Relaxed structures: Fm-3m HfN(100) on Pm-3m VIr3(110)

6 cells of HfN(100) on 3 of VIr3(110), with [011] along [1-11]; the film is strained by +3.1% and −2.8% in the plane and +0.1% along its normal. The learned potential PET-MAD placed the film on the substrate, for up to three pairs of terminations. DFT then relaxed up to 6 Å on each side of the interface, with the rest of the substrate held and the rest of the film rigid, and the same atoms of each slab alone.

The interface (36 Hf, 45 Ir, 36 N and 15 V atoms), relaxed in r2SCAN+rVV10:
132
Lattice="3.7997 5.3735 0 -7.5993 5.3735 0 0 0 40.32" pbc="T T F"
Ir -3.801 5.37 7.32
Ir -0.002 5.37 7.32
Ir 3.798 5.37 7.32
V -3.798 2.692 7.409
V 0.002 2.692 7.409
V -3.798 8.066 7.409
Ir -1.9 1.35 8.453
Ir -1.901 4.021 8.453
Ir 1.899 4.021 8.453
Ir -5.7 6.723 8.453
Ir -1.9 6.723 8.453
Ir -1.9 9.394 8.453
Ir -3.8 2.687 9.873
Ir -0.001 2.687 9.873
V -7.597 5.374 9.878
V -3.798 5.374 9.878
V 0.002 5.374 9.878
Ir -3.8 8.06 9.873
Ir -5.7 4.031 11.212
Ir -1.9 4.031 11.212
Ir 1.899 4.031 11.212
Ir -5.7 6.715 11.21
Ir -1.9 6.715 11.21
Ir 1.9 6.715 11.21
Ir 0 0 12.56
V -3.8 2.687 12.56
V 0 2.687 12.56
Ir -3.8 5.373 12.56
Ir 0 5.373 12.56
V -3.8 8.06 12.56
Ir -1.9 1.343 13.903
Ir -5.699 4.03 13.903
Ir -1.9 4.03 13.903
Ir 1.9 4.03 13.903
Ir -5.699 6.717 13.903
Ir -1.9 6.717 13.903
Ir -3.792 2.691 15.235
Ir 0 2.682 15.223
Ir -3.793 8.058 15.211
V -3.793 5.346 15.336
V -0.002 5.361 15.288
V -3.79 10.723 15.32
Ir 1.899 4.034 16.487
Ir -5.693 6.663 16.544
Ir -1.91 6.667 16.479
Ir 1.915 6.695 16.539
Ir -1.896 4.011 16.652
Ir -1.904 9.371 16.669
Ir 0.002 5.44 17.841
Ir 3.774 5.339 17.931
V 0.016 2.615 18.007
Ir -3.791 5.367 17.955
V -3.827 8.05 18.022
V -3.745 2.692 18.063
Ir 1.846 3.994 19.117
Ir -1.907 6.793 19.101
Ir 1.878 6.722 19.214
Ir -5.712 6.774 19.178
Ir -5.635 3.988 19.421
Ir -1.627 4.057 19.42
Hf -4.058 8.244 21.115
Hf -3.469 3.792 21.327
Hf -0.769 2.116 21.452
Hf 1.158 4.783 21.484
Hf -5.929 5.647 21.576
Hf -1.524 6.459 21.565
N -1.852 8.779 21.646
N -1.153 4.291 21.661
N 0.704 6.977 21.734
N 3.314 5.182 21.83
N -3.718 6.036 21.811
N 1.355 2.521 21.852
N -3.393 3.825 23.821
N -0.848 2.044 23.853
Hf 1.396 2.507 23.945
Hf -1.179 4.266 23.91
N 1.058 4.742 23.864
Hf 3.262 5.168 23.92
N -5.915 5.621 23.905
Hf -3.694 6.071 23.92
N -1.487 6.524 23.864
Hf 0.747 6.981 23.91
N -4.004 8.31 23.912
Hf -1.815 8.752 23.89
Hf -0.851 2.046 26.182
N 1.37 2.49 26.221
Hf -3.375 3.827 26.176
N -1.16 4.277 26.18
Hf 1.05 4.729 26.184
N 3.276 5.172 26.208
Hf -5.907 5.622 26.189
N -3.698 6.067 26.205
Hf -1.479 6.516 26.17
N 0.733 6.966 26.189
Hf -4.013 8.304 26.206
N -1.796 8.755 26.169
N -0.846 2.04 28.443
Hf 1.371 2.488 28.443
N -3.379 3.831 28.443
Hf -1.162 4.279 28.443
N 1.054 4.727 28.443
Hf 3.271 5.175 28.443
N -5.912 5.622 28.443
Hf -3.695 6.07 28.443
N -1.479 6.518 28.443
Hf 0.738 6.966 28.443
N -4.012 8.309 28.443
Hf -1.796 8.757 28.443
Hf -0.845 2.04 30.691
N 1.372 2.487 30.715
Hf -3.378 3.831 30.691
N -1.161 4.278 30.715
Hf 1.055 4.726 30.691
N 3.272 5.174 30.715
Hf -5.911 5.622 30.691
N -3.694 6.07 30.715
Hf -1.478 6.518 30.691
N 0.739 6.965 30.715
Hf -4.011 8.309 30.691
N -1.794 8.756 30.715
Hf 1.373 2.487 32.851
Hf -1.16 4.279 32.851
Hf 3.273 5.174 32.851
Hf -3.693 6.07 32.851
Hf 0.74 6.965 32.851
Hf -1.793 8.757 32.851
N -0.844 2.04 33.043
N -3.377 3.831 33.043
N 1.056 4.726 33.043
N -5.91 5.622 33.043
N -1.477 6.518 33.043
N -4.01 8.309 33.043

The strained slab of Fm-3m HfN(100) alone (36 Hf and 36 N atoms), relaxed in r2SCAN+rVV10:
72
Lattice="3.7997 5.3735 0 -7.5993 5.3735 0 0 0 25.6" pbc="T T F"
N 1.399 2.449 7.097
N -1.134 4.241 7.097
N 3.299 5.136 7.097
N -3.667 6.032 7.097
N 0.766 6.927 7.097
N -1.767 8.719 7.097
Hf -0.817 2.002 7.273
Hf -3.351 3.793 7.273
Hf 1.082 4.688 7.273
Hf -5.884 5.584 7.273
Hf -1.451 6.48 7.273
Hf -3.984 8.271 7.273
N -0.817 2.002 9.37
N -3.35 3.793 9.37
N 1.082 4.689 9.37
N -5.884 5.584 9.37
N -1.451 6.48 9.37
N -3.984 8.271 9.37
Hf 1.399 2.45 9.46
Hf -1.134 4.241 9.46
Hf 3.299 5.136 9.46
Hf -3.667 6.032 9.46
Hf 0.766 6.928 9.46
Hf -1.767 8.719 9.46
Hf -0.817 2.002 11.621
Hf -3.35 3.793 11.621
Hf 1.083 4.689 11.621
Hf -5.883 5.585 11.621
Hf -1.451 6.48 11.621
Hf -3.984 8.271 11.621
N 1.399 2.45 11.727
N -1.134 4.241 11.727
N 3.299 5.137 11.727
N -3.667 6.032 11.727
N 0.766 6.928 11.727
N -1.767 8.719 11.727
N -0.817 2.002 13.922
Hf 1.399 2.45 13.922
N -3.35 3.793 13.922
Hf -1.134 4.241 13.922
N 1.083 4.689 13.922
Hf 3.299 5.137 13.922
N -5.883 5.585 13.922
Hf -3.667 6.032 13.922
N -1.45 6.48 13.922
Hf 0.766 6.928 13.922
N -3.984 8.271 13.922
Hf -1.767 8.719 13.922
Hf -0.817 2.002 16.17
N 1.401 2.449 16.194
Hf -3.35 3.793 16.17
N -1.132 4.24 16.194
Hf 1.083 4.689 16.17
N 3.301 5.136 16.194
Hf -5.883 5.584 16.17
N -3.665 6.032 16.194
Hf -1.45 6.48 16.17
N 0.767 6.927 16.194
Hf -3.983 8.271 16.17
N -1.766 8.719 16.194
Hf 1.401 2.45 18.33
Hf -1.132 4.241 18.33
Hf 3.301 5.136 18.33
Hf -3.665 6.032 18.33
Hf 0.768 6.928 18.33
Hf -1.765 8.719 18.33
N -0.815 2.002 18.522
N -3.349 3.793 18.522
N 1.084 4.688 18.522
N -5.882 5.584 18.522
N -1.449 6.48 18.522
N -3.982 8.271 18.522

The interface (36 Hf, 45 Ir, 36 N and 15 V atoms), relaxed in r2SCAN+rVV10:
132
Lattice="3.7997 5.3735 0 -7.5993 5.3735 0 0 0 40.32" pbc="T T F"
Ir -5.695 4.08 7.343
Ir -1.896 4.08 7.343
Ir 1.904 4.08 7.343
Ir -5.698 6.669 7.342
Ir -1.898 6.669 7.342
Ir 1.901 6.669 7.342
V -7.596 5.374 8.466
V -3.797 5.374 8.466
V 0.003 5.374 8.466
Ir -3.798 2.688 8.612
Ir 0.002 2.688 8.612
Ir -3.798 8.062 8.612
Ir -1.899 1.347 9.942
Ir -1.901 4.025 9.945
Ir 1.899 4.025 9.945
Ir -5.698 6.72 9.942
Ir -1.898 6.72 9.942
Ir -1.901 9.398 9.945
V -3.797 2.685 11.231
V 0.003 2.685 11.231
V -3.797 8.059 11.231
Ir 0.001 0.001 11.286
Ir -3.799 5.375 11.286
Ir 0.001 5.375 11.286
Ir -1.9 1.343 12.609
Ir -5.699 4.03 12.609
Ir -1.9 4.03 12.609
Ir 1.9 4.03 12.609
Ir -5.699 6.717 12.609
Ir -1.9 6.717 12.609
V 0 0 13.952
Ir -3.8 2.687 13.952
Ir 0 2.687 13.952
V -3.8 5.373 13.952
V 0 5.373 13.952
Ir -3.8 8.06 13.952
Ir -1.922 1.36 15.338
Ir -1.895 4.024 15.305
Ir 1.889 4.039 15.326
Ir -5.71 6.731 15.285
Ir -1.895 6.722 15.302
Ir -1.921 9.408 15.3
V -0.01 2.707 16.508
Ir -0.022 0.031 16.625
V -3.775 2.674 16.627
Ir -3.804 5.357 16.55
V -3.789 8.073 16.617
Ir -0.021 5.389 16.677
Ir -5.726 6.772 17.95
Ir -1.956 6.774 17.985
Ir 1.932 4.133 18.127
Ir 1.852 6.748 18.093
Ir -1.979 9.441 18.062
Ir -1.933 4.111 18.19
V -3.866 5.424 18.985
Ir 0.012 2.727 19.11
Ir -0.099 8.111 19.236
V 0.044 5.302 19.284
Ir -3.878 8.066 19.262
V -7.381 5.516 19.35
Hf -2.212 4.22 21.168
Hf 2.212 5.128 21.393
Hf 0.298 2.487 21.541
N -6.938 5.623 21.533
Hf -4.651 6.156 21.534
Hf -2.714 8.783 21.457
N -0.005 4.799 21.554
Hf -0.271 6.992 21.609
N -5.047 8.327 21.725
N -1.875 2.042 21.812
N -4.39 3.875 21.751
N -2.45 6.488 21.796
N 0.351 2.506 23.823
N 2.242 5.184 23.803
Hf -6.951 5.624 23.84
N -4.722 6.087 23.819
N -2.809 8.774 23.811
Hf -1.858 2.067 23.907
Hf -4.373 3.867 23.904
N -2.177 4.294 23.868
Hf 0.02 4.739 23.854
Hf -2.511 6.521 23.897
N -0.282 6.983 23.878
Hf -5.025 8.335 23.896
Hf 0.351 2.504 26.13
N 0.031 4.743 26.144
Hf 2.251 5.189 26.135
N -6.936 5.64 26.139
Hf -4.722 6.094 26.137
Hf -0.284 6.983 26.146
Hf -2.827 8.781 26.138
N -1.872 2.058 26.176
N -4.407 3.852 26.173
Hf -2.184 4.293 26.164
N -2.497 6.535 26.178
N -5.041 8.331 26.161
Hf -1.869 2.06 28.404
N 0.347 2.507 28.404
Hf -4.402 3.851 28.404
N -2.186 4.299 28.404
Hf 0.031 4.746 28.404
N 2.247 5.194 28.404
Hf -6.935 5.642 28.404
N -4.719 6.09 28.404
Hf -2.502 6.538 28.404
N -0.286 6.985 28.404
Hf -5.035 8.329 28.404
N -2.819 8.777 28.404
N -1.867 2.059 30.676
Hf 0.348 2.507 30.652
N -4.401 3.85 30.676
Hf -2.185 4.298 30.652
N 0.032 4.746 30.676
Hf 2.248 5.194 30.652
N -6.934 5.641 30.676
Hf -4.718 6.089 30.652
N -2.501 6.537 30.676
Hf -0.285 6.985 30.652
N -5.034 8.328 30.676
Hf -2.818 8.776 30.652
Hf -1.867 2.059 32.812
Hf -4.4 3.85 32.812
Hf 0.033 4.746 32.812
Hf -6.933 5.642 32.812
Hf -2.5 6.537 32.812
Hf -5.033 8.328 32.812
N 0.349 2.507 33.004
N -2.184 4.298 33.004
N 2.249 5.194 33.004
N -4.717 6.089 33.004
N -0.284 6.985 33.004
N -2.817 8.776 33.004
